Relaxed crystal structures

Sn3O5Te (P-62m), relaxed in r2SCAN+rVV10:
{"group": "P-62m", "cell": {"a": 5.696, "c": 13.24}, "sites": [["Sn", "6i", 0.3433, 0, 0.1931], ["O", "4h", "1/3", "2/3", 0.2615], ["O", "6i", 0.6775, 0, 0.1214], ["Te", "2e", 0, 0, 0.3488]]}

Sn3O5Te (Pmn21), relaxed in r2SCAN+rVV10:
{"group": "Pmn2_1", "cell": {"a": 3.226, "b": 18.147, "c": 4.661}, "sites": [["Sn", "2a", 0, -0.0658, -0.0009], ["O", "2a", 0, 0.0142, 0.3074], ["O", "2a", 0, 0.1178, 0.6904], ["Sn", "2a", 0, 0.1974, 0], ["O", "2a", 0, -0.1451, 0.689], ["O", "2a", 0, -0.2527, 0.3212], ["Sn", "2a", 0, -0.3317, -0.0084], ["O", "2a", 0, 0.2728, 0.3309], ["Te", "2a", 0, 0.4344, 0.9205]]}

Sn3O5Te (P2/m), relaxed in r2SCAN+rVV10:
{"group": "P2/m", "cell": {"a": 4.72, "b": 3.183, "c": 75.137, "beta": 88.35}, "sites": [["Sn", "1a", 0, 0, 0], ["O", "2n", 0.7979, 0.5, 0.0122], ["Sn", "2n", 0.4855, 0.5, 0.0318], ["O", "2m", 0.2944, 0, 0.0196], ["O", "2m", 0.6764, 0, 0.044], ["Sn", "2m", -0.0291, 0, 0.0636], ["O", "2n", 0.1732, 0.5, 0.0514], ["O", "2n", 0.7688, 0.5, 0.0758], ["Sn", "2n", 0.4564, 0.5, 0.0954], ["O", "2m", 0.2652, 0, 0.0832], ["O", "2m", 0.6472, 0, 0.1076], ["Sn", "2m", -0.0582, 0, 0.1272], ["O", "2n", 0.1442, 0.5, 0.115], ["O", "2n", 0.7398, 0.5, 0.1394], ["Sn", "2n", 0.4273, 0.5, 0.159], ["O", "2m", 0.236, 0, 0.1468], ["O", "2m", 0.618, 0, 0.1712], ["Sn", "2m", -0.0873, 0, 0.1908], ["O", "2n", 0.1152, 0.5, 0.1786], ["O", "2n", 0.7107, 0.5, 0.203], ["Sn", "2n", 0.3982, 0.5, 0.2226], ["O", "2m", 0.2067, 0, 0.2104], ["O", "2m", 0.5891, 0, 0.2348], ["Sn", "2m", -0.1164, 0, 0.2544], ["O", "2n", 0.0866, 0.5, 0.2422], ["O", "2n", 0.681, 0.5, 0.2666], ["Sn", "2n", 0.3696, 0.5, 0.2862], ["O", "2m", 0.1756, 0, 0.2741], ["O", "2m", 0.5607, 0, 0.2986], ["Sn", "2m", -0.1431, 0, 0.3189], ["O", "2n", 0.0631, 0.5, 0.3063], ["Te", "2n", 0.4254, 0.5, 0.3516], ["Te", "2n", 0.0697, 0.5, 0.3821], ["Sn", "2n", 0.5163, 0.5, 0.4115], ["Te", "2n", 0.0358, 0.5, 0.4369], ["Te", "2n", 0.5084, 0.5, 0.473], ["Sn", "1f", 0, 0.5, 0.5]]}

Sn3O5Te (P-1), relaxed in r2SCAN+rVV10:
{"group": "P-1", "cell": {"a": 5.754, "b": 4.719, "c": 42.636, "alpha": 86.71, "beta": 89.48, "gamma": 89.86}, "sites": [["Sn", "1a", 0, 0, 0], ["Sn", "1e", 0.5, 0.5, 0], ["O", "2i", 0.2108, 0.294, 0.0191], ["O", "2i", 0.7106, 0.1858, 0.0192], ["Sn", "2i", 0.6849, -0.0328, 0.0623], ["Sn", "2i", 0.1849, 0.4672, 0.0623], ["O", "2i", 0.8957, 0.2613, 0.0814], ["O", "2i", 0.3955, 0.153, 0.0815], ["O", "2i", 0.4742, 0.6731, 0.0432], ["O", "2i", 0.9743, 0.7815, 0.0432], ["Sn", "2i", 0.3698, -0.0655, 0.1247], ["Sn", "2i", 0.8698, 0.4344, 0.1247], ["O", "2i", 0.5806, 0.2286, 0.1438], ["O", "2i", 0.0803, 0.1201, 0.1438], ["O", "2i", 0.1592, 0.6403, 0.1056], ["O", "2i", 0.6593, 0.7488, 0.1055], ["Sn", "2i", 0.0544, -0.0983, 0.187], ["Sn", "2i", 0.555, 0.4019, 0.187], ["O", "2i", 0.2656, 0.1958, 0.206], ["O", "2i", 0.7656, 0.0881, 0.2062], ["O", "2i", 0.8441, 0.6075, 0.1679], ["O", "2i", 0.3442, 0.7161, 0.1679], ["Sn", "2i", 0.7384, -0.1302, 0.2494], ["Sn", "2i", 0.2391, 0.3681, 0.2492], ["O", "2i", 0.9528, 0.1601, 0.2685], ["O", "2i", 0.453, 0.0593, 0.2684], ["O", "2i", 0.5289, 0.575, 0.2304], ["O", "2i", 0.0286, 0.6836, 0.2304], ["Sn", "2i", 0.4083, -0.1583, 0.3125], ["Sn", "2i", 0.9143, 0.333, 0.3122], ["O", "2i", 0.2128, 0.5319, 0.2933], ["O", "2i", 0.7132, 0.6638, 0.2938], ["Te", "2i", 0.5474, 0.3058, 0.3761], ["Te", "2i", 0.8755, 0.7077, 0.3968], ["Te", "2i", 0.1944, 0.2677, 0.4221], ["Sn", "2i", 0.516, 0.7715, 0.4588], ["Te", "2i", 0.7852, 0.2601, 0.4827]]}

Sn3O5Te (Cmc21), relaxed in r2SCAN+rVV10:
{"group": "Cmc2_1", "cell": {"a": 10.21, "b": 12.366, "c": 5.356}, "sites": [["Sn", "4a", 0, 0.0943, 0.25], ["Sn", "8b", 0.2575, -0.0934, 0.2776], ["O", "8b", 0.1285, -0.0054, 0.0026], ["O", "8b", 0.354, 0.0608, 0.1787], ["Te", "4a", 0, 0.6485, 0.2687], ["O", "4a", 0, 0.628, 0.6067]]}

Sn3O5Te (P21/m), relaxed in r2SCAN+rVV10:
{"group": "P2_1/m", "cell": {"a": 4.7, "b": 6.412, "c": 37.546, "beta": 89.99}, "sites": [["Sn", "2e", 0, 0.25, 0], ["O", "4f", 0.8036, 0, 0.0244], ["Sn", "4f", 0.4999, 0, 0.0635], ["O", "2e", 0.3035, 0.25, 0.0391], ["O", "2e", 0.3035, 0.75, 0.0391], ["O", "2e", 0.6963, 0.25, 0.0879], ["O", "2e", 0.6963, 0.75, 0.0879], ["Sn", "2e", -0.0001, 0.25, 0.127], ["Sn", "2e", -0.0001, 0.75, 0.127], ["O", "4f", 0.1963, 0, 0.1026], ["O", "4f", 0.8037, 0, 0.1515], ["Sn", "4f", 0.4997, 0, 0.1906], ["O", "2e", 0.3036, 0.25, 0.1662], ["O", "2e", 0.3034, 0.75, 0.1662], ["O", "2e", 0.6956, 0.25, 0.2151], ["O", "2e", 0.6958, 0.75, 0.2151], ["Sn", "2e", -0.0005, 0.25, 0.2541], ["Sn", "2e", -0.0005, 0.75, 0.2541], ["O", "4f", 0.1967, 0.0002, 0.2297], ["O", "4f", 0.8042, 0.0001, 0.2791], ["Sn", "4f", 0.4967, -0.0002, 0.3194], ["O", "2e", 0.2967, 0.25, 0.2943], ["O", "2e", 0.3, 0.75, 0.2938], ["Te", "2e", 0.9901, 0.25, 0.3905], ["Te", "2e", 0.9945, 0.75, 0.3851], ["Sn", "2e", 0.4853, 0.25, 0.4419], ["Te", "2e", 0.4638, 0.75, 0.4378], ["Te", "2e", 0.011, 0.25, 0.5053]]}

Sn3O5Te (P-1), relaxed in r2SCAN+rVV10:
{"group": "P-1", "cell": {"a": 5.725, "b": 4.76, "c": 42.093, "alpha": 87.62, "beta": 90.96, "gamma": 89.87}, "sites": [["Sn", "1a", 0, 0, 0], ["Sn", "1e", 0.5, 0.5, 0], ["O", "2i", 0.2122, 0.2991, 0.0192], ["O", "2i", 0.7121, 0.1864, 0.0192], ["Sn", "2i", 0.6949, -0.0236, 0.063], ["Sn", "2i", 0.195, 0.4764, 0.063], ["O", "2i", 0.9071, 0.2755, 0.0821], ["O", "2i", 0.407, 0.1628, 0.0822], ["O", "2i", 0.4827, 0.6772, 0.0438], ["O", "2i", 0.9828, 0.79, 0.0438], ["Sn", "2i", 0.3899, -0.0473, 0.126], ["Sn", "2i", 0.8898, 0.4526, 0.1259], ["O", "2i", 0.6022, 0.2519, 0.1451], ["O", "2i", 0.1018, 0.139, 0.1451], ["O", "2i", 0.1777, 0.6535, 0.1068], ["O", "2i", 0.6778, 0.7664, 0.1067], ["Sn", "2i", 0.0842, -0.0709, 0.1889], ["Sn", "2i", 0.5853, 0.4296, 0.1889], ["O", "2i", 0.2974, 0.2278, 0.2079], ["O", "2i", 0.7973, 0.1165, 0.2082], ["O", "2i", 0.8726, 0.6302, 0.1697], ["O", "2i", 0.3726, 0.7427, 0.1697], ["Sn", "2i", 0.7789, -0.0938, 0.252], ["Sn", "2i", 0.2786, 0.4042, 0.2516], ["O", "2i", 0.9952, 0.2006, 0.2712], ["O", "2i", 0.4957, 0.098, 0.2712], ["O", "2i", 0.5673, 0.6071, 0.2329], ["O", "2i", 0.0666, 0.7188, 0.2327], ["Sn", "2i", 0.4575, -0.1156, 0.3155], ["Sn", "2i", 0.9657, 0.3781, 0.3156], ["O", "2i", 0.2599, 0.5756, 0.2958], ["O", "2i", 0.7617, 0.7083, 0.2971], ["Te", "2i", 0.5354, 0.3717, 0.3763], ["Te", "2i", 0.8538, 0.7533, 0.4029], ["Sn", "2i", 0.1875, 0.3067, 0.4256], ["Te", "2i", 0.4604, 0.7354, 0.4585], ["Te", "2i", 0.8485, 0.2192, 0.4879]]}

Sn3O5Te (P21), relaxed in r2SCAN+rVV10:
{"group": "P2_1", "cell": {"a": 5.758, "b": 4.717, "c": 42.703, "beta": 93.32}, "sites": [["Sn", "2a", 0.75, -0.0002, 0], ["O", "2a", 0.9703, 0.3038, 0.0191], ["O", "2a", 0.4703, 0.1957, 0.0191], ["Sn", "2a", 0.4659, -0.0002, 0.0622], ["Sn", "2a", 0.9659, 0.4998, 0.0622], ["O", "2a", 0.6862, 0.3038, 0.0813], ["O", "2a", 0.1862, 0.1958, 0.0814], ["O", "2a", 0.2457, 0.6957, 0.0431], ["O", "2a", 0.7456, 0.8038, 0.0431], ["Sn", "2a", 0.1818, -0.0002, 0.1245], ["Sn", "2a", 0.6818, 0.4997, 0.1245], ["O", "2a", 0.4022, 0.3039, 0.1436], ["O", "2a", 0.902, 0.1956, 0.1436], ["O", "2a", 0.9617, 0.6956, 0.1054], ["O", "2a", 0.4616, 0.8039, 0.1054], ["Sn", "2a", 0.8974, -0.0002, 0.1867], ["Sn", "2a", 0.3979, 0.5, 0.1867], ["O", "2a", 0.118, 0.3038, 0.2057], ["O", "2a", 0.6183, 0.1964, 0.2059], ["O", "2a", 0.6776, 0.6957, 0.1676], ["O", "2a", 0.1776, 0.8041, 0.1677], ["Sn", "2a", 0.6124, 0.0008, 0.249], ["Sn", "2a", 0.113, 0.499, 0.2488], ["O", "2a", 0.8364, 0.3008, 0.2681], ["O", "2a", 0.3366, 0.2003, 0.268], ["O", "2a", 0.3934, 0.696, 0.23], ["O", "2a", 0.893, 0.8044, 0.23], ["Sn", "2a", 0.314, 0.0058, 0.312], ["Sn", "2a", 0.8191, 0.4969, 0.3117], ["O", "2a", 0.1086, 0.6857, 0.2928], ["O", "2a", 0.6091, 0.8178, 0.2934], ["Te", "2a", 0.4838, 0.5019, 0.3756], ["Te", "2a", 0.8232, 0.913, 0.3965], ["Te", "2a", 0.1539, 0.4946, 0.4216], ["Sn", "2a", 0.4948, 0.0142, 0.4588], ["Te", "2a", 0.776, 0.5205, 0.4827]]}

Sn3O5Te (P21), relaxed in r2SCAN+rVV10:
{"group": "P2_1", "cell": {"a": 5.736, "b": 4.722, "c": 43.166, "beta": 94.89}, "sites": [["Sn", "2a", 0.75, -0.009, 0], ["O", "2a", 0.9735, 0.2956, 0.0189], ["O", "2a", 0.4735, 0.1864, 0.0189], ["Sn", "2a", 0.4782, -0.0089, 0.0617], ["Sn", "2a", 0.9782, 0.491, 0.0617], ["O", "2a", 0.7016, 0.2957, 0.0807], ["O", "2a", 0.2017, 0.1864, 0.0807], ["O", "2a", 0.2547, 0.6864, 0.0428], ["O", "2a", 0.7547, 0.7957, 0.0428], ["Sn", "2a", 0.2064, -0.0089, 0.1235], ["Sn", "2a", 0.7063, 0.491, 0.1235], ["O", "2a", 0.4299, 0.2958, 0.1424], ["O", "2a", 0.9296, 0.1862, 0.1424], ["O", "2a", 0.983, 0.6863, 0.1046], ["O", "2a", 0.4829, 0.7957, 0.1045], ["Sn", "2a", 0.9342, -0.0088, 0.1852], ["Sn", "2a", 0.4348, 0.4911, 0.1852], ["O", "2a", 0.1576, 0.2961, 0.204], ["O", "2a", 0.6585, 0.187, 0.2042], ["O", "2a", 0.7112, 0.6864, 0.1663], ["O", "2a", 0.2112, 0.796, 0.1663], ["Sn", "2a", 0.6622, -0.0089, 0.2471], ["Sn", "2a", 0.1618, 0.4905, 0.2468], ["O", "2a", 0.8889, 0.2921, 0.2661], ["O", "2a", 0.3889, 0.1904, 0.2656], ["O", "2a", 0.4394, 0.6866, 0.2282], ["O", "2a", 0.939, 0.796, 0.2282], ["Sn", "2a", 0.3744, 0, 0.3093], ["Sn", "2a", 0.8809, 0.487, 0.3094], ["O", "2a", 0.1666, 0.6769, 0.2904], ["O", "2a", 0.6672, 0.8085, 0.2911], ["Te", "2a", 0.5196, 0.5776, 0.3759], ["Sn", "2a", 0.822, 1.0798, 0.3996], ["Te", "2a", 0.2177, 0.5831, 0.4266], ["Te", "2a", 0.5608, 1.0823, 0.4562], ["Te", "2a", 0.8727, 0.5816, 0.4796]]}

Sn3O5Te (P2/m), relaxed in r2SCAN+rVV10:
{"group": "P2/m", "cell": {"a": 6.717, "b": 3.18, "c": 52.675, "beta": 88.72}, "sites": [["Sn", "2m", 0.2444, 0, 0.0319], ["Sn", "2n", 0.7444, 0.5, 0.032], ["O", "2m", 0.5499, 0, 0.032], ["O", "2m", 0.9388, 0, 0.032], ["O", "2n", 0.2488, 0.5, 0.007], ["O", "2n", 0.24, 0.5, 0.0567], ["Sn", "2m", 0.7331, 0, 0.0959], ["Sn", "2n", 0.2331, 0.5, 0.0957], ["O", "2m", 0.0387, 0, 0.0958], ["O", "2m", 0.4276, 0, 0.0958], ["O", "2n", 0.7375, 0.5, 0.071], ["O", "2n", 0.7287, 0.5, 0.1207], ["Sn", "2m", 0.2219, 0, 0.1595], ["Sn", "2n", 0.7219, 0.5, 0.1598], ["O", "2m", 0.5274, 0, 0.1598], ["O", "2m", 0.9164, 0, 0.1597], ["O", "2n", 0.2264, 0.5, 0.1347], ["O", "2n", 0.2174, 0.5, 0.1843], ["Sn", "2m", 0.7108, 0, 0.2237], ["Sn", "2n", 0.211, 0.5, 0.2232], ["O", "2m", 0.0163, 0, 0.2235], ["O", "2m", 0.4054, 0, 0.2234], ["O", "2n", 0.7154, 0.5, 0.1989], ["O", "2n", 0.7058, 0.5, 0.2487], ["Sn", "2m", 0.1999, 0, 0.2868], ["Sn", "2n", 0.6997, 0.5, 0.2878], ["O", "2m", 0.5037, 0, 0.2871], ["O", "2m", 0.8955, 0, 0.2869], ["O", "2n", 0.205, 0.5, 0.2621], ["O", "2n", 0.1928, 0.5, 0.312], ["Sn", "2n", 0.1198, 0.5, 0.3515], ["Te", "2n", 0.6847, 0.5, 0.3427], ["Te", "2n", 0.4121, 0.5, 0.4101], ["Te", "2n", 0.9723, 0.5, 0.4147], ["Sn", "2n", 0.6293, 0.5, 0.4623], ["Te", "2n", 0.778, 0.5, 0.5166]]}

Sn3O5Te (P21), relaxed in r2SCAN+rVV10:
{"group": "P2_1", "cell": {"a": 4.724, "b": 4.734, "c": 51.114, "beta": 86.88}, "sites": [["Sn", "2a", 0.2407, 0.5088, 0.0157], ["O", "2a", 0.5462, 0.2027, 0.0157], ["O", "2a", 0.9353, 0.8149, 0.0157], ["Sn", "2a", 0.7222, 0.0088, 0.0471], ["O", "2a", 0.0276, 0.3149, 0.0471], ["O", "2a", 0.4167, 0.7027, 0.0471], ["Sn", "2a", 0.2037, 0.5088, 0.0785], ["O", "2a", 0.5091, 0.2027, 0.0786], ["O", "2a", 0.8982, 0.8149, 0.0786], ["Sn", "2a", 0.6851, 0.0088, 0.11], ["O", "2a", -0.0094, 0.3149, 0.11], ["O", "2a", 0.3797, 0.7027, 0.11], ["Sn", "2a", 0.1666, 0.5088, 0.1414], ["O", "2a", 0.472, 0.2026, 0.1414], ["O", "2a", 0.8612, 0.8149, 0.1414], ["Sn", "2a", 0.6482, 0.0087, 0.1728], ["O", "2a", -0.0467, 0.3151, 0.1728], ["O", "2a", 0.3425, 0.7028, 0.1728], ["Sn", "2a", 0.1292, 0.5091, 0.2042], ["O", "2a", 0.4347, 0.2028, 0.2043], ["O", "2a", 0.8239, 0.8152, 0.2043], ["Sn", "2a", 0.6101, 0.0097, 0.2356], ["O", "2a", -0.0827, 0.314, 0.2357], ["O", "2a", 0.3067, 0.7014, 0.2357], ["Sn", "2a", 0.093, 0.5083, 0.2671], ["O", "2a", 0.3993, 0.2002, 0.2676], ["O", "2a", 0.7885, 0.814, 0.267], ["Sn", "2a", 0.5826, 0, 0.2987], ["O", "2a", -0.1216, 0.3188, 0.2986], ["O", "2a", 0.2653, 0.7022, 0.2987], ["Sn", "2a", 0.1439, 0.4187, 0.33], ["Te", "2a", 0.7255, 0.8224, 0.3505], ["Te", "2a", 0.3227, 0.2218, 0.4114], ["Sn", "2a", 0.8195, 0.7969, 0.4108], ["Te", "2a", 0.278, 0.254, 0.4676], ["Te", "2a", 0.7762, -0.2408, 0.4688]]}

Sn3O5Te (P2/m), relaxed in r2SCAN+rVV10:
{"group": "P2/m", "cell": {"a": 6.709, "b": 3.189, "c": 53.414, "beta": 86.61}, "sites": [["Sn", "2m", 0.2352, 0, 0.0314], ["Sn", "2n", 0.7352, 0.5, 0.0316], ["O", "2m", 0.5408, 0, 0.0316], ["O", "2m", 0.9295, 0, 0.0316], ["O", "2n", 0.2467, 0.5, 0.007], ["O", "2n", 0.2237, 0.5, 0.056], ["Sn", "2m", 0.7055, 0, 0.0946], ["Sn", "2n", 0.2056, 0.5, 0.0944], ["O", "2m", 0.0112, 0, 0.0946], ["O", "2m", 0.3999, 0, 0.0946], ["O", "2n", 0.7171, 0.5, 0.0701], ["O", "2n", 0.694, 0.5, 0.1192], ["Sn", "2m", 0.176, 0, 0.1574], ["Sn", "2n", 0.6759, 0.5, 0.1577], ["O", "2m", 0.4814, 0, 0.1578], ["O", "2m", 0.8702, 0, 0.1578], ["O", "2n", 0.1875, 0.5, 0.133], ["O", "2n", 0.1645, 0.5, 0.182], ["Sn", "2m", 0.6462, 0, 0.2208], ["Sn", "2n", 0.1464, 0.5, 0.2202], ["O", "2m", -0.0483, 0, 0.2207], ["O", "2m", 0.3407, 0, 0.2207], ["O", "2n", 0.6577, 0.5, 0.1964], ["O", "2n", 0.6346, 0.5, 0.2456], ["Sn", "2m", 0.1164, 0, 0.2831], ["Sn", "2n", 0.6158, 0.5, 0.284], ["O", "2m", 0.421, 0, 0.2838], ["O", "2m", 0.8106, 0, 0.284], ["O", "2n", 0.128, 0.5, 0.2588], ["O", "2n", 0.1032, 0.5, 0.3078], ["Sn", "2n", 0.0178, 0.5, 0.3469], ["Te", "2n", 0.5778, 0.5, 0.3392], ["Te", "2n", 0.0082, 0.5, 0.4067], ["Sn", "2n", 0.5694, 0.5, 0.4061], ["Te", "2n", 0.1343, 0.5, 0.4756], ["Te", "2n", 0.5557, 0.5, 0.461]]}

Sn3O5Te (Pca21), relaxed in r2SCAN+rVV10:
{"group": "Pca2_1", "cell": {"a": 4.761, "b": 43.211, "c": 5.749}, "sites": [["Sn", "4a", 0.0013, 0.0957, 0], ["Sn", "4a", 0.0005, 0.218, 0.3746], ["Sn", "4a", 0.0004, 0.8432, 0.1868], ["Sn", "4a", 0.0004, 0.659, 0.2369], ["Sn", "4a", 0.0018, 0.7209, 0.5611], ["Sn", "4a", 0.0025, 0.0338, 0.3245], ["O", "4a", 0.183, 0.3224, 0.0381], ["O", "4a", 0.1845, 0.9477, 0.524], ["O", "4a", 0.1947, 0.2606, 0.351], ["O", "4a", 0.1949, 0.1382, 0.9759], ["O", "4a", 0.1942, 0.1993, 0.664], ["O", "4a", 0.1941, 0.8246, 0.8973], ["O", "4a", 0.1951, 0.7634, 0.5856], ["O", "4a", 0.1947, 0.8859, 0.2103], ["O", "4a", 0.1991, 0.702, 0.2762], ["O", "4a", 0.1993, 0.0769, 0.2848], ["Te", "4a", 0.1496, 0.5876, 0.7261], ["Te", "4a", 0.1616, 0.4676, 0.2263]]}
